Relaxed structures from a DFT study of the reaction H2O(g) → OH* + H* (dissociative adsorption; OH goes to the Si atom and H to the C atom) at an atom of a step's edge and the lower terrace's nearest (bare Si and bare C) on otherwise H-covered 4H-SiC(000-1) with bilayer steps

They can include metastable forms and reference structures, such as a clean host or a free molecule. Learned potentials proposed many of the starting structures, and made any amorphous part.

A slab (C80H72OSi80), relaxed in r2SCAN+rVV10 with the first 96 atoms held:
233
Lattice="12.2996 0 0 0 21.3035 0 0 0 22.5" pbc="T T F"
H 0 0 6
H 3.075 0 6
H 6.15 0 6
H 9.225 0 6
H 1.537 2.663 6
H 4.612 2.663 6
H 7.687 2.663 6
H 10.762 2.663 6
H 0 5.326 6
H 3.075 5.326 6
H 6.15 5.326 6
H 9.225 5.326 6
H 1.537 7.989 6
H 4.612 7.989 6
H 7.687 7.989 6
H 10.762 7.989 6
H 0 10.652 6
H 3.075 10.652 6
H 6.15 10.652 6
H 9.225 10.652 6
H 1.537 13.315 6
H 4.612 13.315 6
H 7.687 13.315 6
H 10.762 13.315 6
H 0 15.978 6
H 3.075 15.978 6
H 6.15 15.978 6
H 9.225 15.978 6
H 1.537 18.641 6
H 4.612 18.641 6
H 7.687 18.641 6
H 10.762 18.641 6
Si 0 0 7.49
Si 3.075 0 7.49
Si 6.15 0 7.49
Si 9.225 0 7.49
Si 1.537 2.663 7.49
Si 4.612 2.663 7.49
Si 7.687 2.663 7.49
Si 10.762 2.663 7.49
Si 0 5.326 7.49
Si 3.075 5.326 7.49
Si 6.15 5.326 7.49
Si 9.225 5.326 7.49
Si 1.537 7.989 7.49
Si 4.612 7.989 7.49
Si 7.687 7.989 7.49
Si 10.762 7.989 7.49
Si 0 10.652 7.49
Si 3.075 10.652 7.49
Si 6.15 10.652 7.49
Si 9.225 10.652 7.49
Si 1.537 13.315 7.49
Si 4.612 13.315 7.49
Si 7.687 13.315 7.49
Si 10.762 13.315 7.49
Si 0 15.978 7.49
Si 3.075 15.978 7.49
Si 6.15 15.978 7.49
Si 9.225 15.978 7.49
Si 1.537 18.641 7.49
Si 4.612 18.641 7.49
Si 7.687 18.641 7.49
Si 10.762 18.641 7.49
C 0 1.775 8.117
C 3.075 1.775 8.117
C 6.15 1.775 8.117
C 9.225 1.775 8.117
C 1.537 4.438 8.117
C 4.612 4.438 8.117
C 7.687 4.438 8.117
C 10.762 4.438 8.117
C 0 7.101 8.117
C 3.075 7.101 8.117
C 6.15 7.101 8.117
C 9.225 7.101 8.117
C 1.537 9.764 8.117
C 4.612 9.764 8.117
C 7.687 9.764 8.117
C 10.762 9.764 8.117
C 0 12.427 8.117
C 3.075 12.427 8.117
C 6.15 12.427 8.117
C 9.225 12.427 8.117
C 1.537 15.09 8.117
C 4.612 15.09 8.117
C 7.687 15.09 8.117
C 10.762 15.09 8.117
C 0 17.753 8.117
C 3.075 17.753 8.117
C 6.15 17.753 8.117
C 9.225 17.753 8.117
C 1.537 20.416 8.117
C 4.612 20.416 8.117
C 7.687 20.416 8.117
C 10.762 20.416 8.117
Si 0 1.779 10.002
Si 3.075 1.779 10.002
Si 6.149 1.779 10.002
Si 9.225 1.778 10.002
Si 1.538 4.441 9.999
Si 4.611 4.442 9.999
Si 7.687 4.438 9.995
Si 10.763 4.44 9.998
Si 0.001 7.103 10
Si 3.076 7.102 10
Si 6.146 7.102 10.005
Si 9.226 7.102 9.997
Si 1.538 9.761 10
Si 4.613 9.758 10.003
Si 7.683 9.759 10.003
Si 10.763 9.761 9.999
Si 0 12.422 9.999
Si 3.075 12.422 9.998
Si 6.149 12.423 9.997
Si 9.225 12.423 9.998
Si 1.538 15.089 10.008
Si 4.612 15.089 10.008
Si 7.687 15.089 10.008
Si 10.762 15.089 10.008
Si 0 17.747 10.014
Si 3.075 17.747 10.014
Si 6.15 17.747 10.014
Si 9.225 17.747 10.014
Si 1.537 20.422 9.986
Si 4.612 20.422 9.986
Si 7.687 20.422 9.986
Si 10.762 20.422 9.986
C 1.537 0.888 10.59
C 4.612 0.889 10.59
C 7.687 0.889 10.59
C 10.762 0.888 10.59
C 0 3.554 10.591
C 3.074 3.554 10.591
C 6.15 3.555 10.59
C 9.225 3.554 10.591
C 1.537 6.216 10.583
C 4.609 6.214 10.581
C 7.691 6.212 10.573
C 10.762 6.216 10.583
C 0 8.874 10.632
C 3.074 8.874 10.631
C 9.224 8.874 10.632
C 1.537 11.533 10.63
C 4.612 11.534 10.629
C 7.687 11.535 10.628
C 10.762 11.533 10.63
C 0 14.195 10.629
C 3.075 14.194 10.628
C 6.15 14.195 10.628
C 9.225 14.195 10.628
C 0 19.537 10.567
C 3.075 19.537 10.567
C 6.15 19.537 10.567
C 9.225 19.537 10.567
C 6.149 8.871 10.653
C 1.537 16.866 10.664
C 4.612 16.867 10.664
C 7.687 16.867 10.664
C 10.762 16.867 10.663
H 1.537 0.883 11.692
H 4.612 0.883 11.692
H 7.687 0.883 11.692
H 10.762 0.883 11.692
H 0.001 3.558 11.692
H 3.075 3.559 11.692
H 6.149 3.559 11.691
H 9.223 3.556 11.692
H 1.539 6.2 11.682
H 4.621 6.205 11.68
H 7.696 6.184 11.67
H 10.762 6.201 11.683
H 0 19.584 11.661
H 3.075 19.584 11.661
H 6.15 19.584 11.661
H 9.225 19.584 11.661
Si 0.002 8.869 12.512
Si 3.074 8.865 12.513
Si 6.149 8.881 12.538
Si 9.223 8.883 12.509
Si 1.537 11.517 12.52
Si 4.611 11.518 12.518
Si 7.687 11.526 12.515
Si 10.762 11.519 12.52
Si 0 14.174 12.517
Si 3.075 14.174 12.517
Si 6.149 14.175 12.516
Si 9.225 14.177 12.516
Si 1.537 16.843 12.564
Si 4.612 16.844 12.564
Si 7.687 16.844 12.564
Si 10.762 16.845 12.564
H 3.06 7.466 13.035
H 9.206 7.477 13.044
H 12.298 7.468 13.039
C 1.537 9.738 13.12
C 4.611 9.737 13.119
C 7.687 9.749 13.119
C 10.762 9.737 13.122
C 0 12.399 13.117
C 3.075 12.398 13.116
C 6.148 12.4 13.115
C 9.225 12.402 13.115
C 1.537 15.051 13.115
C 4.612 15.051 13.115
C 7.687 15.051 13.114
C 10.763 15.052 13.115
O 6.113 7.371 13.239
C 0 17.602 13.313
C 3.075 17.601 13.313
C 6.15 17.601 13.313
C 9.225 17.602 13.313
H 0.001 18.692 13.302
H 3.074 18.692 13.302
H 6.149 18.692 13.302
H 9.224 18.692 13.302
H 6.974 7.017 13.476
H 1.538 9.739 14.22
H 4.612 9.739 14.218
H 10.763 9.74 14.221
H 7.691 9.763 14.219
H 0 12.407 14.218
H 3.076 12.404 14.217
H 6.15 12.407 14.216
H 9.223 12.408 14.216
H 1.537 15.039 14.216
H 4.612 15.039 14.216
H 7.687 15.039 14.215
H 10.762 15.04 14.216
H 0 17.3 14.369
H 3.075 17.3 14.369
H 6.15 17.3 14.369
H 9.225 17.3 14.369
